Relaxed structures from a DFT study of Cl on Zr's site in free-standing monolayer ZrNCl (β)

They can include metastable forms and reference structures, such as a clean host or a free molecule. Learned potentials proposed many of the starting structures, and made any amorphous part.

A slab (Cl55N54Zr53, charge -2, net moment 1 μB), relaxed in r2SCAN+rVV10:
162
Lattice="16.2167 9.3627 0 -16.2167 9.3627 0 0 0 22" pbc="T T F"
Cl -3.609 2.086 7.548
Cl -8.975 5.183 7.515
Cl -5.379 5.185 7.533
Cl 5.38 5.206 7.54
Cl 8.979 5.196 7.513
Cl -10.776 8.311 7.517
Cl -7.176 8.306 7.514
Cl -3.583 8.313 7.531
Cl -0.003 8.321 7.545
Cl 3.594 8.331 7.534
Cl 7.196 8.324 7.524
Cl 10.811 8.337 7.541
Cl -9.018 11.441 7.523
Cl -5.404 11.433 7.515
Cl -1.801 11.445 7.532
Cl 5.409 11.444 7.523
Cl 9.022 11.436 7.533
Cl 1.797 11.457 7.532
Cl -3.632 14.563 7.518
Cl 3.619 14.557 7.523
Cl -0.015 2.083 7.592
Cl 3.592 2.099 7.586
Cl -1.793 5.185 7.567
Cl 1.785 5.219 7.556
Cl -14.426 8.356 7.597
Cl 14.414 8.357 7.565
Cl -0.011 14.574 7.562
Zr 7.182 4.153 9.35
Zr -8.99 7.269 9.338
Zr -5.39 7.28 9.347
Zr 8.985 7.271 9.345
Zr -7.202 10.394 9.336
Zr -3.595 10.408 9.348
Zr 7.204 10.401 9.347
Zr -5.423 13.513 9.333
Zr 5.413 13.525 9.344
Zr -3.605 4.16 9.366
Zr 0.013 4.162 9.418
Zr 3.578 4.168 9.4
Zr -12.592 7.28 9.36
Zr -1.788 7.284 9.373
Zr 1.797 7.298 9.368
Zr 5.388 7.286 9.354
Zr 12.586 7.28 9.363
Zr -10.798 10.389 9.366
Zr 0 10.431 9.359
Zr 3.598 10.424 9.351
Zr 10.813 10.394 9.38
Zr 14.414 10.387 9.357
Zr -1.816 13.546 9.364
Zr 9.018 13.514 9.35
Zr 1.805 13.554 9.372
Zr 1.874 1.083 9.495
Zr 0.001 16.622 9.451
N 0.023 0.03 9.756
N 5.391 3.122 9.815
N 1.78 3.194 9.847
N -10.767 6.222 9.783
N -7.18 6.226 9.79
N -3.592 6.243 9.807
N 0.007 6.25 9.837
N 7.182 6.237 9.791
N 10.766 6.218 9.78
N 3.591 6.257 9.817
N -12.545 9.327 9.809
N -8.978 9.343 9.783
N -5.39 9.358 9.787
N -1.795 9.368 9.804
N 1.798 9.391 9.797
N 5.397 9.372 9.793
N 8.997 9.355 9.798
N 12.61 9.378 9.848
N -7.227 12.472 9.779
N -3.614 12.484 9.79
N -0.005 12.506 9.808
N 3.606 12.498 9.798
N 7.219 12.479 9.792
N 10.818 12.473 9.815
N -1.875 15.607 9.795
N 1.842 15.61 9.804
N -1.813 3.1 9.851
N -3.634 4.186 11.532
N 7.211 4.162 11.514
N -12.558 7.25 11.509
N -8.977 7.269 11.504
N -5.398 7.287 11.516
N -1.803 7.296 11.538
N 1.801 7.328 11.519
N 5.403 7.299 11.519
N 8.979 7.274 11.509
N 12.528 7.251 11.507
N 14.351 10.302 11.541
N -10.742 10.397 11.52
N -7.186 10.397 11.501
N -3.599 10.406 11.515
N -0.004 10.427 11.524
N 3.603 10.423 11.515
N 7.197 10.406 11.514
N 10.776 10.389 11.546
N -14.157 10.537 11.538
N -5.426 13.501 11.497
N -1.817 13.526 11.53
N 1.805 13.534 11.537
N 5.418 13.512 11.511
N 9.012 13.516 11.519
N -0.023 16.501 11.498
N -0.027 4.184 11.613
N 3.612 4.186 11.578
Zr -1.832 3.173 11.97
Zr -10.801 6.238 11.965
Zr -7.199 6.237 11.964
Zr 7.189 6.236 11.968
Zr -3.605 6.26 11.984
Zr 0.011 6.262 12.011
Zr 3.599 6.262 11.992
Zr 12.545 9.27 12.048
Zr -12.584 9.353 12.026
Zr -8.987 9.35 11.965
Zr -5.397 9.368 11.962
Zr -1.796 9.382 11.975
Zr 1.8 9.393 11.971
Zr 5.394 9.375 11.967
Zr 8.981 9.351 11.972
Zr -10.807 12.47 11.984
Zr -7.216 12.472 11.956
Zr -3.607 12.493 11.968
Zr -0.002 12.522 11.976
Zr 3.598 12.509 11.975
Zr 7.204 12.484 11.967
Zr 10.799 12.472 11.985
Zr -5.444 15.572 11.962
Zr -1.795 15.638 12.006
Zr 1.784 15.665 12.01
Zr 1.832 3.099 12.137
Cl -0.619 1.11 12.744
Cl -8.985 5.189 13.784
Cl -5.415 5.206 13.796
Cl -1.838 5.226 13.813
Cl 5.441 5.237 13.8
Cl 1.869 5.437 13.82
Cl -14.231 8.245 13.794
Cl -10.709 8.289 13.795
Cl -7.177 8.316 13.783
Cl -3.61 8.336 13.794
Cl 7.19 8.331 13.788
Cl 10.701 8.298 13.805
Cl -0.011 8.364 13.8
Cl 3.621 8.377 13.789
Cl -12.352 11.443 13.845
Cl -8.938 11.442 13.786
Cl -5.407 11.43 13.779
Cl -1.813 11.441 13.793
Cl 1.804 11.447 13.795
Cl 5.414 11.444 13.788
Cl 8.99 11.445 13.797
Cl 12.593 11.444 13.797
Cl -3.687 14.492 13.785
Cl -0.014 14.534 13.824
Cl 3.655 14.525 13.796
Cl -7.224 14.552 13.782
Cl -2.139 17.467 13.892
Cl 0.803 2.558 14.487

A slab (Cl55N54Zr53, charge -2, net moment 1 μB), relaxed in r2SCAN+rVV10:
162
Lattice="16.2167 9.3627 0 -16.2167 9.3627 0 0 0 22" pbc="T T F"
Cl 0.017 2.162 7.731
Cl -8.977 5.197 7.744
Cl -14.326 8.303 7.718
Cl -3.616 8.335 7.743
Cl 0.007 8.34 7.74
Cl 14.335 8.29 7.713
Cl -5.444 11.437 7.747
Cl 1.82 11.445 7.735
Cl 5.436 11.422 7.739
Cl -1.811 11.454 7.735
Cl -3.649 14.54 7.731
Cl 3.661 14.547 7.731
Cl -3.587 2.102 7.769
Cl 3.596 2.092 7.787
Cl -5.389 5.204 7.756
Cl -1.789 5.231 7.758
Cl 1.81 5.183 7.792
Cl 5.378 5.173 7.785
Cl 8.966 5.182 7.752
Cl -10.819 8.349 7.784
Cl -7.226 8.328 7.756
Cl 3.611 8.304 7.753
Cl 7.206 8.302 7.754
Cl 10.788 8.323 7.752
Cl -9.057 11.439 7.783
Cl 9.039 11.436 7.754
Cl 0.014 14.563 7.759
Zr 1.704 0.985 9.535
Zr -1.755 1.022 9.585
Zr 3.56 4.128 9.635
Zr 7.175 4.147 9.595
Zr -7.175 4.15 9.573
Zr -3.566 4.161 9.591
Zr 0.007 4.17 9.607
Zr -12.597 7.287 9.581
Zr -9.001 7.278 9.578
Zr -5.4 7.284 9.571
Zr -1.8 7.307 9.563
Zr 1.803 7.297 9.577
Zr 5.398 7.265 9.583
Zr 9.003 7.272 9.573
Zr 12.604 7.284 9.559
Zr -10.869 10.394 9.629
Zr -7.236 10.401 9.582
Zr -3.617 10.419 9.559
Zr 0.003 10.432 9.558
Zr 3.62 10.405 9.561
Zr 7.232 10.389 9.568
Zr 10.849 10.394 9.59
Zr -5.427 13.522 9.563
Zr -1.813 13.543 9.563
Zr 1.828 13.537 9.562
Zr 5.434 13.515 9.556
Zr 0.005 16.63 9.616
N -0.013 18.692 9.829
N -5.375 3.119 10.032
N -1.767 3.162 10.04
N -10.776 6.222 10.011
N -7.193 6.235 10.017
N 3.594 6.227 10.043
N 7.194 6.224 10.031
N 10.78 6.224 10.005
N -3.595 6.256 10.018
N 0 6.285 10.021
N -9.038 9.364 10.042
N -5.422 9.369 10.014
N -1.806 9.396 9.999
N 1.808 9.385 10.005
N 5.419 9.35 10.014
N 9.027 9.354 10.021
N 12.63 9.36 10.026
N -7.239 12.478 10.026
N -3.624 12.489 10.004
N 0.006 12.501 10.002
N 3.635 12.477 10
N 7.242 12.469 10.007
N -1.861 15.595 9.989
N 1.894 15.589 9.994
N 1.778 3.064 10.115
N 5.369 3.108 10.074
N -12.688 9.391 10.096
N -1.887 1.138 11.732
N -7.184 4.154 11.738
N -12.542 7.272 11.738
N -8.985 7.275 11.741
N -5.404 7.293 11.736
N -1.809 7.33 11.722
N 1.81 7.321 11.737
N 5.406 7.28 11.748
N 8.994 7.275 11.739
N 12.572 7.27 11.718
N -7.221 10.401 11.747
N -3.618 10.412 11.725
N 0.002 10.421 11.722
N 3.622 10.4 11.726
N 7.222 10.393 11.734
N -5.428 13.512 11.73
N -1.816 13.502 11.728
N 1.83 13.492 11.728
N 5.442 13.502 11.719
N 0.023 16.36 11.682
N 7.181 4.149 11.761
N -3.589 4.183 11.76
N 0.01 4.249 11.761
N 3.571 4.165 11.799
N -10.842 10.378 11.791
N 10.822 10.397 11.754
N 1.654 1.004 11.863
Zr -5.374 3.11 12.199
Zr 5.376 3.107 12.234
Zr -7.191 6.234 12.188
Zr 7.205 6.236 12.2
Zr -3.596 6.262 12.19
Zr -0.007 6.3 12.196
Zr 3.596 6.259 12.208
Zr 12.664 9.343 12.215
Zr -9.018 9.351 12.205
Zr -5.41 9.371 12.184
Zr -1.806 9.397 12.172
Zr 1.806 9.392 12.178
Zr 5.418 9.363 12.184
Zr 9.031 9.355 12.191
Zr -7.219 12.483 12.195
Zr -3.611 12.496 12.18
Zr 0.003 12.509 12.171
Zr 3.625 12.481 12.178
Zr 7.233 12.472 12.179
Zr -5.402 15.605 12.182
Zr -1.778 15.613 12.195
Zr 1.796 15.585 12.21
Zr 5.431 15.582 12.187
Zr -1.783 3.138 12.256
Zr 1.739 3.176 12.293
Zr -12.639 9.291 12.255
Cl 0.302 0.313 12.599
Cl -3.629 2.114 14.047
Cl 3.574 2.071 14.044
Cl -8.981 5.184 14.003
Cl -5.409 5.22 14.01
Cl 5.405 5.209 14.03
Cl 8.994 5.191 14.011
Cl 1.844 5.34 14.029
Cl -1.858 5.364 14.013
Cl -10.734 8.296 14.023
Cl -7.194 8.321 14.011
Cl 7.204 8.32 14.01
Cl 10.771 8.307 14.012
Cl -3.617 8.36 13.998
Cl -0.002 8.371 14
Cl 3.617 8.352 14.007
Cl -9.015 11.438 14.027
Cl -5.419 11.438 14.005
Cl -1.811 11.436 13.997
Cl 1.819 11.429 13.997
Cl 5.431 11.426 13.998
Cl 9.011 11.441 14.009
Cl -3.644 14.522 14.002
Cl 0.011 14.478 14.044
Cl 3.688 14.471 14
Cl -1.931 17.589 14.004
Cl 2.143 17.417 14.159
Cl -0.042 2.714 14.287

A slab (Cl55N54Zr53, charge -2, net moment 1 μB), relaxed in r2SCAN+rVV10:
162
Lattice="16.2167 9.3627 0 -16.2167 9.3627 0 0 0 22" pbc="T T F"
Cl -8.967 5.178 7.832
Cl -5.387 5.19 7.848
Cl -1.805 5.224 7.841
Cl 1.793 5.236 7.833
Cl 5.39 5.201 7.841
Cl 8.975 5.186 7.833
Cl -10.78 8.303 7.827
Cl -7.19 8.31 7.833
Cl -3.603 8.335 7.835
Cl 3.602 8.341 7.832
Cl 7.198 8.316 7.835
Cl 10.791 8.314 7.842
Cl -0.004 8.361 7.833
Cl -9.02 11.435 7.839
Cl -5.422 11.437 7.832
Cl 5.425 11.436 7.833
Cl 9.029 11.433 7.848
Cl -1.81 11.458 7.841
Cl 1.804 11.458 7.839
Cl 3.636 14.548 7.827
Cl -3.638 14.556 7.833
Cl -3.603 2.08 7.869
Cl 3.602 2.089 7.874
Cl -0.008 14.562 7.874
Cl -0.009 2.006 7.956
Cl -14.51 8.378 7.983
Cl 14.475 8.369 7.957
Zr -1.887 1.09 9.712
Zr -7.183 4.148 9.674
Zr 7.18 4.148 9.668
Zr -3.598 4.183 9.691
Zr -0.004 4.197 9.683
Zr 3.592 4.184 9.681
Zr -12.579 7.262 9.677
Zr -8.986 7.266 9.658
Zr -5.398 7.285 9.663
Zr -1.8 7.312 9.662
Zr 1.797 7.312 9.658
Zr 5.395 7.285 9.661
Zr 8.985 7.266 9.662
Zr 12.581 7.269 9.683
Zr -10.797 10.386 9.678
Zr -7.212 10.396 9.66
Zr -3.611 10.411 9.661
Zr -0.002 10.434 9.668
Zr 3.608 10.411 9.66
Zr 7.21 10.396 9.663
Zr 10.796 10.388 9.691
Zr -5.433 13.513 9.658
Zr -1.827 13.523 9.681
Zr 1.824 13.521 9.679
Zr 5.432 13.513 9.658
Zr 1.896 1.093 9.771
Zr 0.001 16.538 9.772
N -5.385 3.109 10.136
N 5.386 3.115 10.124
N -1.811 3.174 10.124
N 1.79 3.204 10.11
N -10.756 6.211 10.098
N -7.182 6.225 10.11
N 7.183 6.228 10.108
N 10.762 6.215 10.103
N -3.597 6.266 10.116
N -0.001 6.298 10.103
N 3.594 6.269 10.109
N -12.545 9.321 10.1
N -8.99 9.343 10.107
N 8.992 9.346 10.116
N 12.564 9.345 10.124
N -5.407 9.363 10.106
N -1.802 9.392 10.108
N 1.799 9.393 10.106
N 5.405 9.364 10.106
N -7.235 12.472 10.106
N -3.632 12.479 10.109
N -0.004 12.504 10.124
N 3.631 12.478 10.107
N 7.235 12.471 10.11
N -1.879 15.574 10.11
N 1.872 15.567 10.1
N -0.026 0.016 10.386
N -2.089 1.207 11.824
N -7.192 4.153 11.841
N -0.011 4.238 11.826
N 7.192 4.154 11.836
N -12.546 7.244 11.815
N -8.978 7.271 11.826
N -5.407 7.293 11.833
N -1.808 7.318 11.829
N 1.805 7.319 11.825
N 5.403 7.291 11.83
N 8.976 7.27 11.829
N 12.541 7.254 11.826
N -10.759 10.399 11.849
N -7.202 10.4 11.829
N -3.613 10.401 11.83
N -0.002 10.421 11.836
N 3.61 10.4 11.829
N 7.198 10.4 11.833
N -14.086 10.589 11.794
N -5.435 13.504 11.825
N 1.832 13.482 11.849
N 5.431 13.503 11.826
N 0.004 16.269 11.795
N -3.618 4.207 11.862
N 3.619 4.208 11.852
N 10.766 10.392 11.862
N -1.834 13.487 11.852
Cl -0.195 0.112 12.095
Zr -5.391 3.113 12.309
Zr 1.814 3.147 12.334
Zr 5.385 3.109 12.295
Zr -1.797 3.188 12.347
Zr -10.79 6.23 12.279
Zr -7.196 6.235 12.287
Zr 7.189 6.231 12.285
Zr 10.782 6.224 12.283
Zr -3.602 6.271 12.295
Zr 0.001 6.277 12.283
Zr 3.597 6.264 12.292
Zr -8.995 9.35 12.29
Zr 8.985 9.347 12.295
Zr 12.558 9.326 12.347
Zr -12.582 9.352 12.328
Zr -5.408 9.367 12.284
Zr -1.802 9.385 12.285
Zr 1.799 9.385 12.283
Zr 5.402 9.364 12.284
Zr -7.227 12.476 12.283
Zr -3.626 12.479 12.292
Zr 0 12.508 12.295
Zr 3.622 12.479 12.29
Zr 7.22 12.478 12.287
Zr -1.818 15.581 12.335
Zr 1.827 15.583 12.328
Cl -8.986 5.189 14.105
Cl -5.419 5.227 14.117
Cl 5.417 5.227 14.113
Cl 8.982 5.187 14.105
Cl -1.827 5.3 14.121
Cl 1.822 5.299 14.114
Cl -14.233 8.218 14.09
Cl -10.727 8.297 14.115
Cl -7.189 8.321 14.108
Cl -3.613 8.344 14.109
Cl 3.609 8.344 14.107
Cl 7.185 8.32 14.109
Cl 10.714 8.294 14.121
Cl -0.001 8.353 14.105
Cl -8.983 11.444 14.112
Cl -5.421 11.429 14.107
Cl -1.818 11.422 14.113
Cl 1.815 11.421 14.113
Cl 5.417 11.429 14.108
Cl 8.981 11.443 14.117
Cl -3.678 14.498 14.114
Cl 3.669 14.505 14.115
Cl -3.687 2.13 14.17
Cl 3.688 2.132 14.172
Cl -0.005 2.375 14.166
Cl 14.156 8.179 14.167
Cl -0.004 14.465 14.173

A slab (Cl55N54Zr53, charge -2, net moment 1 μB), relaxed in HSE06:
162
Lattice="16.2183 9.3637 0 -16.2183 9.3637 0 0 0 22" pbc="T T F"
Cl -8.974 5.182 7.528
Cl -5.379 5.184 7.547
Cl 8.977 5.197 7.528
Cl -10.777 8.312 7.532
Cl -7.177 8.307 7.527
Cl -3.584 8.314 7.544
Cl 3.594 8.329 7.549
Cl 7.198 8.324 7.539
Cl -9.021 11.442 7.539
Cl -5.407 11.435 7.528
Cl -1.802 11.445 7.546
Cl 5.411 11.442 7.536
Cl 9.025 11.436 7.548
Cl 1.797 11.457 7.545
Cl -3.635 14.563 7.532
Cl 3.622 14.556 7.536
Cl -3.606 2.085 7.568
Cl -0.022 2.077 7.619
Cl 3.59 2.101 7.606
Cl -1.794 5.185 7.584
Cl 1.785 5.219 7.574
Cl 5.379 5.206 7.557
Cl -0.003 8.32 7.559
Cl 10.814 8.339 7.558
Cl -14.433 8.359 7.62
Cl 14.416 8.365 7.589
Cl -0.013 14.573 7.578
Zr -8.991 7.269 9.35
Zr -7.203 10.395 9.348
Zr -5.426 13.514 9.346
Zr -3.608 4.163 9.38
Zr 0.014 4.163 9.437
Zr 3.579 4.17 9.418
Zr 7.182 4.153 9.364
Zr -12.592 7.28 9.375
Zr -5.392 7.281 9.358
Zr -1.789 7.285 9.385
Zr 1.797 7.298 9.381
Zr 5.388 7.285 9.368
Zr 8.985 7.271 9.359
Zr 12.586 7.28 9.379
Zr -10.798 10.39 9.381
Zr -3.596 10.408 9.36
Zr -0.001 10.432 9.371
Zr 3.599 10.423 9.362
Zr 7.204 10.401 9.359
Zr 10.811 10.395 9.395
Zr 14.407 10.395 9.38
Zr -1.819 13.544 9.377
Zr 5.414 13.525 9.355
Zr 9.018 13.514 9.362
Zr 1.807 13.551 9.384
Zr 1.884 1.089 9.516
Zr 0.002 16.608 9.466
N 0.022 0.025 9.764
N 5.391 3.122 9.823
N -10.767 6.22 9.786
N -7.181 6.226 9.793
N -3.594 6.246 9.812
N 7.182 6.237 9.798
N 10.766 6.218 9.786
N 0.006 6.252 9.843
N 3.591 6.258 9.824
N -12.544 9.328 9.817
N -8.978 9.343 9.787
N -5.392 9.359 9.791
N -1.796 9.369 9.808
N 1.798 9.393 9.801
N 5.398 9.371 9.797
N 8.997 9.354 9.803
N -7.228 12.473 9.784
N -3.616 12.484 9.794
N -0.006 12.505 9.812
N 3.608 12.497 9.801
N 7.22 12.478 9.796
N 10.818 12.474 9.821
N -1.88 15.605 9.801
N 1.847 15.605 9.808
N -1.818 3.106 9.86
N 1.78 3.197 9.857
N 12.609 9.381 9.859
N -3.641 4.192 11.529
N 7.212 4.162 11.512
N -12.556 7.248 11.505
N -8.978 7.269 11.499
N -5.402 7.289 11.51
N -1.805 7.298 11.534
N 1.801 7.331 11.515
N 5.404 7.3 11.516
N 8.979 7.274 11.506
N 12.526 7.254 11.505
N -10.739 10.397 11.518
N -7.187 10.398 11.497
N -3.6 10.406 11.509
N -0.005 10.426 11.519
N 3.604 10.421 11.51
N 7.197 10.407 11.51
N 10.772 10.391 11.545
N -14.144 10.546 11.541
N -5.428 13.502 11.493
N -1.819 13.521 11.526
N 1.807 13.527 11.533
N 5.419 13.512 11.505
N 9.011 13.518 11.514
N -0.021 16.472 11.494
N -0.031 4.188 11.612
N 3.617 4.189 11.579
N 14.339 10.324 11.555
Zr -5.399 9.369 11.95
Zr -7.216 12.473 11.945
Zr -5.445 15.574 11.95
Zr -1.841 3.186 11.967
Zr -10.802 6.238 11.952
Zr -7.201 6.238 11.952
Zr 7.19 6.236 11.958
Zr -3.608 6.265 11.972
Zr 0.01 6.264 12.001
Zr 3.6 6.264 11.985
Zr 12.54 9.272 12.041
Zr -12.581 9.355 12.019
Zr -8.986 9.35 11.953
Zr -1.797 9.383 11.963
Zr 1.8 9.393 11.959
Zr 5.395 9.376 11.956
Zr 8.98 9.351 11.962
Zr -10.806 12.471 11.976
Zr -3.61 12.491 11.956
Zr -0.002 12.52 11.965
Zr 3.601 12.506 11.963
Zr 7.203 12.485 11.955
Zr 10.796 12.475 11.976
Zr -1.796 15.63 11.996
Zr 1.787 15.655 12
Zr 1.839 3.101 12.132
Cl -0.651 1.119 12.744
Cl -8.986 5.189 13.769
Cl -5.421 5.211 13.783
Cl -1.847 5.232 13.802
Cl 5.446 5.241 13.79
Cl 1.869 5.452 13.807
Cl -14.211 8.224 13.787
Cl -10.705 8.288 13.781
Cl -7.178 8.317 13.769
Cl -3.613 8.337 13.78
Cl 7.192 8.332 13.775
Cl 10.7 8.3 13.792
Cl -0.014 8.366 13.786
Cl 3.623 8.379 13.776
Cl -12.339 11.443 13.838
Cl -8.933 11.443 13.773
Cl -5.407 11.429 13.765
Cl -1.816 11.438 13.778
Cl 1.805 11.443 13.781
Cl 5.415 11.443 13.774
Cl 8.987 11.449 13.784
Cl 12.582 11.455 13.79
Cl -3.689 14.489 13.771
Cl -0.014 14.521 13.815
Cl 3.659 14.517 13.782
Cl -7.222 14.555 13.769
Cl -2.15 17.464 13.879
Cl 0.823 2.574 14.473

A slab (Cl55N54Zr53, charge -2, net moment 1 μB), relaxed in HSE06:
162
Lattice="16.2183 9.3637 0 -16.2183 9.3637 0 0 0 22" pbc="T T F"
Cl -0.04 2.107 7.742
Cl -1.82 5.22 7.748
Cl 5.391 5.208 7.731
Cl 8.984 5.195 7.731
Cl 1.786 5.251 7.719
Cl -10.774 8.301 7.719
Cl -7.191 8.305 7.733
Cl -3.607 8.329 7.738
Cl 3.609 8.344 7.728
Cl 7.22 8.324 7.741
Cl 14.36 8.323 7.746
Cl -0.009 8.366 7.728
Cl -9.022 11.434 7.729
Cl -5.42 11.436 7.733
Cl 5.439 11.431 7.734
Cl -1.815 11.463 7.744
Cl 1.802 11.46 7.737
Cl 3.649 14.527 7.718
Cl 7.26 14.533 7.731
Cl -3.641 14.557 7.743
Cl 3.593 2.093 7.754
Cl -5.382 5.177 7.758
Cl 10.814 8.333 7.77
Cl 9.051 11.429 7.762
Cl 12.617 11.437 7.761
Cl -0.019 14.565 7.772
Cl 1.792 17.671 7.769
Zr -1.816 1.065 9.52
Zr -8.992 7.265 9.549
Zr 1.798 7.315 9.544
Zr 3.633 16.626 9.548
Zr 1.847 1.066 9.628
Zr 7.177 4.147 9.553
Zr -3.593 4.168 9.6
Zr -0.014 4.197 9.557
Zr 3.578 4.174 9.56
Zr -5.401 7.282 9.563
Zr -1.804 7.314 9.558
Zr 5.397 7.282 9.553
Zr 8.996 7.269 9.564
Zr 12.597 7.28 9.589
Zr -10.823 10.384 9.562
Zr -7.224 10.394 9.552
Zr -3.615 10.416 9.559
Zr -0.004 10.439 9.562
Zr 3.615 10.412 9.553
Zr 7.226 10.395 9.566
Zr 10.839 10.384 9.609
Zr -5.433 13.517 9.554
Zr -1.828 13.541 9.584
Zr 1.823 13.525 9.571
Zr 5.434 13.512 9.551
Zr 9.038 13.507 9.575
Zr 0.011 16.56 9.636
N -0.01 18.711 9.852
N -1.817 3.133 10.033
N 5.382 3.114 9.992
N 1.763 3.198 9.977
N -7.185 6.221 10
N 7.187 6.23 9.991
N 10.772 6.22 9.998
N -3.599 6.258 10.01
N -0.002 6.301 9.982
N 3.591 6.261 9.987
N -12.58 9.322 9.974
N -9.009 9.346 9.989
N -5.413 9.362 9.995
N -1.807 9.394 9.996
N 1.801 9.398 9.988
N 5.416 9.362 9.994
N 9.023 9.355 10.018
N -7.24 12.47 9.986
N -3.628 12.486 10.001
N -0.011 12.509 10.011
N 3.633 12.477 9.993
N 7.242 12.469 10.002
N 10.839 12.461 10.04
N -1.875 15.6 10.012
N 1.877 15.567 9.978
N 5.459 15.573 9.977
N 12.649 9.37 10.062
N 1.988 1.166 11.656
N -7.186 4.15 11.725
N 3.602 4.185 11.708
N 7.184 4.151 11.702
N -0.018 4.253 11.695
N -12.549 7.251 11.68
N -8.983 7.273 11.7
N -5.41 7.291 11.714
N -1.808 7.32 11.708
N 1.808 7.322 11.694
N 5.397 7.283 11.703
N 8.973 7.269 11.709
N 12.533 7.264 11.727
N -10.8 10.398 11.711
N -7.218 10.396 11.702
N -3.619 10.403 11.709
N -0.002 10.423 11.711
N 3.616 10.399 11.704
N 7.21 10.395 11.716
N -5.446 13.499 11.698
N -1.832 13.512 11.736
N 1.831 13.481 11.722
N 5.434 13.504 11.702
N 0.025 16.299 11.683
N -1.85 1.165 11.761
N -3.608 4.2 11.752
N 10.821 10.375 11.758
Zr 5.374 3.104 12.146
Zr -10.799 6.237 12.142
Zr 3.591 6.248 12.149
Zr 7.183 6.226 12.148
Zr 0.009 6.293 12.146
Zr 1.804 9.389 12.147
Zr -7.238 12.471 12.144
Zr -5.386 3.113 12.191
Zr 1.794 3.106 12.172
Zr -1.751 3.231 12.229
Zr -7.202 6.237 12.157
Zr -3.604 6.274 12.166
Zr 9.002 9.344 12.17
Zr 12.597 9.308 12.243
Cl 15.457 9.305 12.151
Zr -12.648 9.357 12.169
Zr -9.024 9.353 12.15
Zr -5.419 9.369 12.152
Zr -1.805 9.391 12.153
Zr 5.406 9.358 12.151
Zr -3.629 12.485 12.162
Zr 0 12.513 12.164
Zr 3.624 12.48 12.156
Zr 7.221 12.477 12.158
Zr -5.44 15.582 12.16
Zr -1.796 15.601 12.22
Zr 1.832 15.589 12.189
Cl -3.636 2.103 14.018
Cl 3.644 2.117 14
Cl -0.006 2.387 14.015
Cl -8.986 5.189 13.969
Cl -5.414 5.221 13.989
Cl 5.401 5.214 13.966
Cl 8.968 5.181 13.967
Cl -1.82 5.305 13.992
Cl 1.818 5.296 13.964
Cl -10.744 8.302 13.967
Cl -7.2 8.321 13.97
Cl -3.615 8.343 13.975
Cl 3.608 8.337 13.965
Cl 7.18 8.314 13.972
Cl 10.683 8.302 13.986
Cl 0.002 8.354 13.967
Cl -9.007 11.441 13.966
Cl -5.437 11.42 13.967
Cl -1.819 11.42 13.975
Cl 1.819 11.418 13.976
Cl 5.422 11.427 13.972
Cl 9 11.441 13.984
Cl -3.713 14.448 13.977
Cl -0.001 14.459 14.042
Cl 3.673 14.504 13.977
Cl 1.982 17.571 13.956
Cl -2.293 17.363 14.282
